Relaxed structures: Cmcm TaB(010) on F-43m LiAlSi(110)

9 cells of TaB(010) on 4 of LiAlSi(110), with [10-3] along [1-1-1]; the film is strained by +4.2% and +2.1% in the plane and −1.2% along its normal. The learned potential PET-MAD placed the film on the substrate, for up to three pairs of terminations. DFT then relaxed up to 6 Å on each side of the interface, with the rest of the substrate held and the rest of the film rigid, and the same atoms of each slab alone.

The interface (44 Al, 54 B, 44 Li, 44 Si and 54 Ta atoms), relaxed in r2SCAN+rVV10:
240
Lattice="8.3562 5.9088 0 -8.3562 5.9088 0 0 0 48" pbc="T T F"
Li 0.002 0.161 6.992
Li -4.176 6.07 6.992
Li 0.003 6.07 6.992
Li 4.181 6.07 6.992
Si -6.266 4.47 7.243
Si -2.088 4.47 7.243
Si 2.091 4.47 7.243
Si 6.269 4.47 7.243
Al -4.177 3.345 7.779
Al 0.001 3.345 7.779
Al 4.179 3.345 7.779
Al 0.001 9.253 7.779
Al -6.263 5.857 9.347
Al -2.085 5.857 9.347
Al 2.093 5.857 9.347
Al 6.271 5.857 9.347
Si 0.004 1.431 9.379
Li -2.088 2.922 9.445
Li 2.09 2.922 9.445
Si -4.174 7.339 9.379
Si 0.004 7.339 9.379
Si 4.182 7.339 9.379
Li -2.088 8.831 9.445
Li 2.09 8.831 9.445
Li 0.001 0.005 11.481
Al -4.176 2.965 11.47
Al 0.002 2.965 11.47
Al 4.18 2.965 11.47
Si -6.265 4.444 11.496
Si -2.087 4.444 11.496
Si 2.091 4.444 11.496
Si 6.269 4.444 11.496
Li -4.177 5.914 11.481
Li 0.001 5.914 11.481
Li 4.179 5.914 11.481
Al 0.002 8.874 11.47
Si 0 1.477 13.557
Li -2.089 2.954 13.557
Li 2.089 2.954 13.557
Al -6.267 5.909 13.557
Al -2.089 5.909 13.557
Al 2.089 5.909 13.557
Al 6.267 5.909 13.557
Si -4.178 7.386 13.557
Si 0 7.386 13.557
Si 4.178 7.386 13.557
Li -2.089 8.863 13.557
Li 2.089 8.863 13.557
Li 0 0 15.646
Al -4.178 2.954 15.646
Al 0 2.954 15.646
Al 4.178 2.954 15.646
Si -6.267 4.432 15.646
Si -2.089 4.432 15.646
Si 2.089 4.432 15.646
Si 6.267 4.432 15.646
Li -4.178 5.909 15.646
Li 0 5.909 15.646
Li 4.178 5.909 15.646
Al 0 8.863 15.646
Si 0 1.477 17.735
Li -2.089 2.954 17.735
Li 2.089 2.954 17.735
Al -6.267 5.909 17.735
Al -2.089 5.909 17.735
Al 2.089 5.909 17.735
Al 6.267 5.909 17.735
Si -4.178 7.386 17.735
Si 0 7.386 17.735
Si 4.178 7.386 17.735
Li -2.089 8.863 17.735
Li 2.089 8.863 17.735
Li 0 0 19.824
Al -4.178 2.954 19.824
Al 0 2.954 19.824
Al 4.178 2.954 19.824
Si -6.267 4.432 19.824
Si -2.089 4.432 19.824
Si 2.089 4.432 19.824
Si 6.267 4.432 19.824
Li -4.178 5.909 19.824
Li 0 5.909 19.824
Li 4.178 5.909 19.824
Al 0 8.863 19.824
Si 0 1.477 21.913
Li -2.089 2.954 21.913
Li 2.089 2.954 21.913
Al -6.267 5.909 21.913
Al -2.089 5.909 21.913
Al 2.089 5.909 21.913
Al 6.267 5.909 21.913
Si -4.178 7.386 21.913
Si 0 7.386 21.913
Si 4.178 7.386 21.913
Li -2.089 8.863 21.913
Li 2.089 8.863 21.913
Li 4.126 5.85 23.948
Al -0.009 2.975 23.978
Al 4.187 2.975 24.001
Si -2.118 4.402 24.042
Si 2.069 4.386 23.999
Si 6.272 4.434 24.027
Si -6.245 4.457 23.966
Li -0.02 5.864 23.95
Li -4.127 5.962 23.986
Al -0.034 8.848 24.006
Al 4.172 8.853 24.004
Li 0.001 11.813 23.965
Al -6.169 6.07 25.926
Li 2.093 8.834 25.939
Si 0.018 1.563 26.007
Al 6.27 6.089 25.969
Al 1.951 5.846 26.051
Al -2.211 5.862 26.118
Si -0.049 7.311 26.058
Si 4.093 7.279 26.052
Si -4.102 7.574 26.136
Li -2.18 3.016 26.442
Li -1.922 9.004 26.39
Li 2.046 3.078 26.535
Li 4.177 4.867 27.142
Li -0.022 11.03 27.082
Si -6.233 4.56 27.905
Al 0.656 8.649 28.203
Li -5.246 6.532 28.387
Li -0.94 6.656 28.429
Al 0.178 2.094 28.472
Al 3.628 7.522 28.474
Si 1.882 4.893 28.61
Si 6.458 5.434 28.63
Al -3.627 8.551 28.584
Si -2.642 4.395 28.659
Ta -7.79 5.703 30.006
Ta -2.253 1.886 30.051
Ta 2.392 2.552 30.141
Ta -4.982 3.879 30.056
Ta -0.369 4.452 30.141
Ta 4.244 5.129 30.101
Ta -1.339 9.069 30.122
Ta -3.134 6.446 30.219
Ta 1.47 7.032 30.189
B 0.075 2.164 30.868
B -2.688 4.14 30.937
B 1.952 4.782 30.938
B 6.578 5.459 30.889
B -5.476 6.138 30.873
B -0.846 6.756 30.899
B 3.796 7.439 30.869
B -3.641 8.771 30.928
B 1.008 9.388 30.879
B -0.846 0.859 31.822
B -6.412 4.802 31.842
B -3.625 2.834 31.868
B 1.008 3.484 31.895
B 5.653 4.151 31.886
B -1.762 5.448 31.92
B 2.881 6.117 31.898
B -4.565 7.439 31.898
B 0.075 8.09 31.882
Ta 1.466 1.179 32.585
Ta -1.308 3.149 32.607
Ta 3.333 3.818 32.625
Ta -4.102 5.128 32.615
Ta 0.553 5.782 32.625
Ta 5.197 6.451 32.589
Ta -2.24 7.766 32.627
Ta 2.407 8.427 32.595
Ta -0.374 10.386 32.594
Ta -0.849 0.862 34.404
Ta -3.628 2.83 34.412
Ta 1.013 3.483 34.413
Ta 5.656 4.151 34.412
Ta -6.419 4.804 34.408
Ta -1.774 5.459 34.42
Ta 2.869 6.12 34.412
Ta -4.562 7.427 34.412
Ta 0.088 8.088 34.414
B 1.476 1.191 35.125
B -1.309 3.161 35.125
B 3.333 3.817 35.125
B -4.095 5.13 35.125
B 0.548 5.787 35.125
B 5.19 6.443 35.125
B -2.238 7.756 35.125
B 2.405 8.413 35.125
B -0.381 10.383 35.125
B -2.238 1.849 36.181
B 2.404 2.506 36.181
B -5.023 3.819 36.181
B -0.381 4.475 36.181
B 4.261 5.132 36.181
B -7.809 5.788 36.181
B -3.166 6.445 36.181
B 1.476 7.101 36.181
B -1.309 9.071 36.181
Ta 0.084 2.178 36.873
Ta -2.701 4.148 36.873
Ta 1.941 4.804 36.873
Ta 6.583 5.461 36.873
Ta -5.487 6.118 36.873
Ta -0.844 6.774 36.873
Ta 3.798 7.431 36.873
Ta -3.63 8.744 36.873
Ta 1.013 9.4 36.873
Ta -2.235 1.845 38.687
Ta 2.407 2.502 38.687
Ta -5.021 3.815 38.687
Ta -0.378 4.471 38.687
Ta 4.264 5.128 38.687
Ta -7.806 5.784 38.687
Ta -3.164 6.441 38.687
Ta 1.478 7.097 38.687
Ta -1.307 9.067 38.687
B 0.085 2.175 39.406
B -2.701 4.145 39.406
B 1.942 4.801 39.406
B 6.584 5.458 39.406
B -5.486 6.114 39.406
B -0.844 6.771 39.406
B 3.798 7.427 39.406
B -3.629 8.74 39.406
B 1.013 9.397 39.406
B -0.844 0.862 40.439
B -3.629 2.831 40.439
B 1.013 3.488 40.439
B 5.655 4.144 40.439
B -6.415 4.801 40.439
B -1.772 5.457 40.439
B 2.87 6.114 40.439
B -4.558 7.427 40.439
B 0.085 8.083 40.439
Ta 1.474 1.19 41.093
Ta -1.311 3.159 41.093
Ta 3.331 3.816 41.093
Ta -4.096 5.129 41.093
Ta 0.546 5.785 41.093
Ta 5.188 6.442 41.093
Ta -2.239 7.755 41.093
Ta 2.403 8.412 41.093
Ta -0.382 10.381 41.093

The strained slab of Cmcm TaB(010) alone (54 B and 54 Ta atoms), relaxed in r2SCAN+rVV10:
108
Lattice="8.3562 5.9088 0 -8.3562 5.9088 0 0 0 24" pbc="T T F"
Ta -2.256 1.86 6.571
Ta 2.385 2.516 6.571
Ta -5.042 3.829 6.571
Ta -0.4 4.485 6.571
Ta 4.242 5.142 6.572
Ta -7.827 5.799 6.571
Ta -3.185 6.455 6.571
Ta 1.458 7.112 6.572
Ta -1.328 9.081 6.572
B 0.065 2.188 7.184
B -2.721 4.157 7.184
B 1.922 4.814 7.184
B 6.564 5.471 7.184
B -5.506 6.127 7.184
B -0.864 6.783 7.183
B 3.779 7.44 7.184
B -3.65 8.753 7.184
B 0.993 9.41 7.184
B -0.864 0.875 8.258
B -3.649 2.845 8.258
B 0.993 3.501 8.258
B 5.635 4.158 8.258
B -6.435 4.814 8.258
B -1.792 5.471 8.258
B 2.85 6.127 8.258
B -4.578 7.44 8.258
B 0.065 8.097 8.258
Ta 1.457 1.204 8.937
Ta -1.328 3.173 8.937
Ta 3.314 3.829 8.937
Ta -4.114 5.143 8.937
Ta 0.529 5.799 8.936
Ta 5.171 6.456 8.937
Ta -2.257 7.769 8.936
Ta 2.386 8.425 8.937
Ta -0.4 10.395 8.936
Ta -0.864 0.875 10.769
Ta -3.649 2.845 10.769
Ta 0.993 3.501 10.769
Ta 5.636 4.158 10.769
Ta -6.434 4.814 10.769
Ta -1.792 5.471 10.769
Ta 2.85 6.127 10.769
Ta -4.577 7.44 10.769
Ta 0.065 8.097 10.769
B 1.457 1.202 11.474
B -1.328 3.172 11.474
B 3.314 3.828 11.474
B -4.113 5.142 11.474
B 0.529 5.798 11.474
B 5.171 6.455 11.474
B -2.256 7.768 11.474
B 2.386 8.424 11.474
B -0.4 10.394 11.474
B -2.256 1.86 12.53
B 2.386 2.517 12.53
B -5.042 3.83 12.53
B -0.4 4.487 12.53
B 4.243 5.143 12.53
B -7.827 5.8 12.53
B -3.185 6.456 12.53
B 1.457 7.113 12.53
B -1.328 9.082 12.53
Ta 0.066 2.19 13.223
Ta -2.72 4.159 13.223
Ta 1.922 4.816 13.223
Ta 6.565 5.472 13.223
Ta -5.505 6.129 13.223
Ta -0.863 6.785 13.223
Ta 3.779 7.442 13.223
Ta -3.648 8.755 13.223
Ta 0.994 9.412 13.223
Ta -2.254 1.856 15.036
Ta 2.388 2.513 15.036
Ta -5.039 3.826 15.036
Ta -0.397 4.482 15.036
Ta 4.245 5.139 15.036
Ta -7.825 5.795 15.036
Ta -3.182 6.452 15.036
Ta 1.46 7.108 15.036
Ta -1.326 9.078 15.036
B 0.066 2.187 15.755
B -2.719 4.156 15.755
B 1.923 4.813 15.755
B 6.565 5.469 15.755
B -5.505 6.126 15.755
B -0.862 6.782 15.755
B 3.78 7.439 15.755
B -3.648 8.752 15.755
B 0.995 9.408 15.755
B -0.863 0.873 16.788
B -3.648 2.842 16.788
B 0.994 3.499 16.788
B 5.637 4.156 16.788
B -6.433 4.812 16.788
B -1.791 5.469 16.788
B 2.851 6.125 16.788
B -4.576 7.438 16.788
B 0.066 8.095 16.788
Ta 1.456 1.201 17.442
Ta -1.329 3.171 17.442
Ta 3.313 3.827 17.442
Ta -4.115 5.14 17.442
Ta 0.527 5.797 17.442
Ta 5.17 6.453 17.442
Ta -2.258 7.766 17.442
Ta 2.384 8.423 17.442
Ta -0.401 10.392 17.442

The interface (44 Al, 54 B, 44 Li, 44 Si and 54 Ta atoms), relaxed in r2SCAN+rVV10:
240
Lattice="8.3562 5.9088 0 -8.3562 5.9088 0 0 0 48" pbc="T T F"
Li 0.002 0.161 6.895
Li -4.176 6.07 6.895
Li 0.003 6.07 6.895
Li 4.181 6.07 6.895
Si -6.266 4.47 7.146
Si -2.088 4.47 7.146
Si 2.091 4.47 7.146
Si 6.269 4.47 7.146
Al -4.177 3.345 7.683
Al 0.001 3.345 7.683
Al 4.179 3.345 7.683
Al 0.001 9.253 7.683
Si 0.004 1.431 9.282
Li -2.088 2.922 9.349
Li 2.09 2.922 9.349
Al -6.263 5.857 9.251
Al -2.085 5.857 9.251
Al 2.093 5.857 9.251
Al 6.271 5.857 9.251
Si -4.174 7.339 9.282
Si 0.004 7.339 9.282
Si 4.182 7.339 9.282
Li -2.088 8.831 9.349
Li 2.09 8.831 9.349
Li 0.001 0.005 11.385
Al -4.176 2.965 11.374
Al 0.002 2.965 11.374
Al 4.18 2.965 11.374
Si -6.265 4.444 11.4
Si -2.087 4.444 11.4
Si 2.091 4.444 11.4
Si 6.269 4.444 11.4
Li -4.177 5.914 11.385
Li 0.001 5.914 11.385
Li 4.179 5.914 11.385
Al 0.002 8.874 11.374
Si 0 1.477 13.46
Li -2.089 2.954 13.46
Li 2.089 2.954 13.46
Al -6.267 5.909 13.46
Al -2.089 5.909 13.46
Al 2.089 5.909 13.46
Al 6.267 5.909 13.46
Si -4.178 7.386 13.46
Si 0 7.386 13.46
Si 4.178 7.386 13.46
Li -2.089 8.863 13.46
Li 2.089 8.863 13.46
Li 0 0 15.549
Al -4.178 2.954 15.549
Al 0 2.954 15.549
Al 4.178 2.954 15.549
Si -6.267 4.432 15.549
Si -2.089 4.432 15.549
Si 2.089 4.432 15.549
Si 6.267 4.432 15.549
Li -4.178 5.909 15.549
Li 0 5.909 15.549
Li 4.178 5.909 15.549
Al 0 8.863 15.549
Si 0 1.477 17.638
Li -2.089 2.954 17.638
Li 2.089 2.954 17.638
Al -6.267 5.909 17.638
Al -2.089 5.909 17.638
Al 2.089 5.909 17.638
Al 6.267 5.909 17.638
Si -4.178 7.386 17.638
Si 0 7.386 17.638
Si 4.178 7.386 17.638
Li -2.089 8.863 17.638
Li 2.089 8.863 17.638
Li 0 0 19.727
Al -4.178 2.954 19.727
Al 0 2.954 19.727
Al 4.178 2.954 19.727
Si -6.267 4.432 19.727
Si -2.089 4.432 19.727
Si 2.089 4.432 19.727
Si 6.267 4.432 19.727
Li -4.178 5.909 19.727
Li 0 5.909 19.727
Li 4.178 5.909 19.727
Al 0 8.863 19.727
Si 0 1.477 21.817
Li -2.089 2.954 21.817
Li 2.089 2.954 21.817
Al -6.267 5.909 21.817
Al -2.089 5.909 21.817
Al 2.089 5.909 21.817
Al 6.267 5.909 21.817
Si -4.178 7.386 21.817
Si 0 7.386 21.817
Si 4.178 7.386 21.817
Li -2.089 8.863 21.817
Li 2.089 8.863 21.817
Si -2.082 4.398 23.85
Al 0.013 2.935 23.894
Si -6.261 4.442 23.886
Si 2.097 4.392 23.93
Li -4.172 5.901 23.86
Li 0.051 5.879 23.858
Li 4.148 5.915 23.905
Al -4.15 8.88 23.889
Al -0.039 8.856 23.908
Al 4.156 8.857 23.879
Li -0.035 11.76 23.859
Si 6.243 4.426 23.953
Al -2.073 5.955 25.758
Li 2.011 8.842 25.805
Si -0.001 1.378 25.91
Al -6.181 5.974 25.926
Si -4.099 7.427 25.929
Li -2.04 3.018 25.992
Al 2.028 5.843 26.02
Al 6.19 5.963 26.016
Si 0.015 7.339 25.986
Si 4.107 7.456 25.985
Li 2.072 2.984 26.17
Li -1.899 9.033 26.389
Li 0.234 11.154 27.878
Li -3.372 5.862 28.041
Li -0.602 5.908 28.031
Li 3.821 6.128 28.052
Al 3.332 8.87 28.102
Al -4.094 8.398 28.223
Al 0.651 8.486 28.201
Al -0.223 1.927 28.254
Si -2.519 3.649 28.377
Si 1.815 4.382 28.407
Si 6.206 4.95 28.395
Si -5.793 5.575 28.386
B 7.283 6.226 29.733
B -4.764 6.869 29.717
B 0.823 2.971 29.805
B 4.529 8.156 29.838
B -2.943 9.503 29.756
B 1.685 10.167 29.754
B -1.985 4.949 29.855
B 2.661 5.532 29.915
B -0.127 7.484 29.914
Ta -4.296 4.546 30.328
Ta -0.602 9.791 30.322
Ta -1.544 2.607 30.426
Ta 3.094 3.274 30.42
Ta 4.958 5.912 30.443
Ta -7.123 6.558 30.352
Ta -2.413 7.197 30.386
Ta 2.213 7.79 30.371
Ta 0.327 5.24 30.451
Ta -4.769 6.859 32.145
Ta 0.781 2.938 32.198
Ta -2.001 4.905 32.208
Ta 2.64 5.554 32.238
Ta 7.287 6.203 32.168
Ta -0.132 7.519 32.229
Ta 4.5 8.19 32.209
Ta -2.921 9.487 32.172
Ta 1.725 10.139 32.151
B -1.534 2.599 32.899
B 3.117 3.25 32.886
B -4.319 4.57 32.858
B 0.327 5.225 32.893
B 4.973 5.877 32.892
B -7.101 6.536 32.854
B -2.462 7.198 32.864
B 2.184 7.856 32.877
B -0.596 9.821 32.853
B 2.191 1.94 33.964
B -0.605 3.905 33.99
B 4.05 4.561 33.986
B -3.395 5.884 33.966
B 1.253 6.541 34
B 5.903 7.192 33.979
B -1.537 8.514 33.972
B 3.105 9.163 33.967
B 0.332 11.13 33.951
Ta -0.134 1.606 34.673
Ta -2.929 3.586 34.687
Ta 1.722 4.231 34.69
Ta 6.37 4.892 34.675
Ta -5.713 5.553 34.663
Ta -1.072 6.212 34.684
Ta 3.583 6.865 34.688
Ta -3.854 8.178 34.675
Ta 0.787 8.848 34.683
Ta 2.183 1.94 36.465
Ta -0.602 3.91 36.465
Ta 4.04 4.566 36.465
Ta -3.388 5.879 36.465
Ta 1.255 6.536 36.465
Ta 5.897 7.192 36.465
Ta -1.531 8.505 36.465
Ta 3.112 9.162 36.465
Ta 0.326 11.132 36.465
B -0.138 1.611 37.156
B -2.923 3.58 37.156
B 1.719 4.237 37.156
B 6.362 4.894 37.156
B -5.709 5.55 37.156
B -1.066 6.207 37.156
B 3.576 6.863 37.156
B -3.852 8.176 37.156
B 0.791 8.833 37.156
B 0.791 2.924 38.255
B -1.995 4.894 38.255
B 2.648 5.55 38.255
B 7.29 6.207 38.255
B -4.78 6.863 38.255
B -0.138 7.52 38.255
B 4.505 8.176 38.255
B -2.923 9.489 38.255
B 1.719 10.146 38.255
Ta -1.528 2.596 38.893
Ta 3.114 3.252 38.893
Ta -4.313 4.565 38.893
Ta 0.329 5.222 38.893
Ta 4.971 5.878 38.893
Ta -7.099 6.535 38.893
Ta -2.456 7.191 38.893
Ta 2.186 7.848 38.893
Ta -0.6 9.817 38.893
Ta 0.79 2.925 40.799
Ta -1.995 4.895 40.799
Ta 2.647 5.551 40.799
Ta 7.289 6.208 40.799
Ta -4.781 6.864 40.799
Ta -0.138 7.521 40.799
Ta 4.504 8.178 40.799
Ta -2.924 9.491 40.799
Ta 1.719 10.147 40.799
B -1.531 2.596 41.151
B 3.111 3.253 41.151
B -4.316 4.566 41.151
B 0.326 5.222 41.151
B 4.968 5.879 41.151
B -7.102 6.535 41.151
B -2.459 7.192 41.151
B 2.183 7.848 41.151
B -0.602 9.818 41.151

The strained slab of Cmcm TaB(010) alone (54 B and 54 Ta atoms), relaxed in r2SCAN+rVV10:
108
Lattice="8.3562 5.9088 0 -8.3562 5.9088 0 0 0 25.6" pbc="T T F"
B 0.794 2.919 7.144
B -1.991 4.889 7.144
B 2.651 5.545 7.144
B 7.293 6.202 7.144
B -4.777 6.859 7.144
B -0.134 7.515 7.144
B 4.508 8.172 7.144
B -2.92 9.485 7.144
B 1.723 10.141 7.144
Ta -1.527 2.591 7.563
Ta 3.115 3.248 7.563
Ta -4.312 4.561 7.563
Ta 0.33 5.217 7.563
Ta 4.972 5.874 7.563
Ta -7.098 6.53 7.563
Ta -2.455 7.187 7.563
Ta 2.187 7.843 7.563
Ta -0.599 9.813 7.563
Ta 0.794 2.92 9.453
Ta -1.991 4.889 9.453
Ta 2.651 5.546 9.453
Ta 7.293 6.202 9.453
Ta -4.777 6.859 9.453
Ta -0.134 7.515 9.453
Ta 4.508 8.172 9.453
Ta -2.92 9.485 9.453
Ta 1.723 10.141 9.453
B -1.527 2.591 10.078
B 3.115 3.248 10.078
B -4.312 4.561 10.078
B 0.33 5.218 10.078
B 4.972 5.874 10.078
B -7.098 6.53 10.078
B -2.455 7.187 10.078
B 2.187 7.844 10.078
B -0.599 9.813 10.078
B 2.187 1.935 11.212
B -0.599 3.905 11.212
B 4.044 4.561 11.212
B -3.384 5.874 11.212
B 1.258 6.531 11.212
B 5.901 7.187 11.212
B -1.527 8.5 11.212
B 3.115 9.157 11.212
B 0.33 11.126 11.212
Ta -0.134 1.607 11.915
Ta -2.92 3.576 11.915
Ta 1.723 4.233 11.915
Ta 6.365 4.889 11.915
Ta -5.705 5.546 11.915
Ta -1.063 6.202 11.915
Ta 3.58 6.859 11.915
Ta -3.848 8.172 11.915
Ta 0.794 8.829 11.915
Ta 2.187 1.935 13.7
Ta -0.599 3.905 13.7
Ta 4.044 4.561 13.7
Ta -3.384 5.874 13.7
Ta 1.258 6.531 13.7
Ta 5.901 7.187 13.7
Ta -1.527 8.501 13.7
Ta 3.115 9.157 13.7
Ta 0.33 11.127 13.7
B -0.134 1.606 14.391
B -2.92 3.575 14.391
B 1.723 4.232 14.391
B 6.365 4.889 14.391
B -5.705 5.545 14.391
B -1.063 6.202 14.391
B 3.58 6.858 14.391
B -3.848 8.171 14.391
B 0.794 8.828 14.391
B 0.794 2.919 15.491
B -1.991 4.889 15.491
B 2.651 5.545 15.491
B 7.294 6.202 15.491
B -4.776 6.858 15.491
B -0.134 7.515 15.491
B 4.508 8.171 15.491
B -2.92 9.484 15.491
B 1.723 10.141 15.491
Ta -1.524 2.591 16.128
Ta 3.118 3.247 16.128
Ta -4.31 4.56 16.128
Ta 0.333 5.217 16.128
Ta 4.975 5.873 16.128
Ta -7.095 6.53 16.128
Ta -2.453 7.186 16.128
Ta 2.189 7.843 16.128
Ta -0.596 9.812 16.128
Ta 0.794 2.92 18.035
Ta -1.992 4.89 18.035
Ta 2.651 5.546 18.035
Ta 7.293 6.203 18.035
Ta -4.777 6.859 18.035
Ta -0.135 7.516 18.035
Ta 4.508 8.173 18.035
Ta -2.92 9.486 18.035
Ta 1.722 10.142 18.035
B -1.527 2.591 18.386
B 3.115 3.248 18.386
B -4.313 4.561 18.386
B 0.33 5.217 18.386
B 4.972 5.874 18.386
B -7.098 6.53 18.386
B -2.456 7.187 18.386
B 2.187 7.843 18.386
B -0.599 9.813 18.386
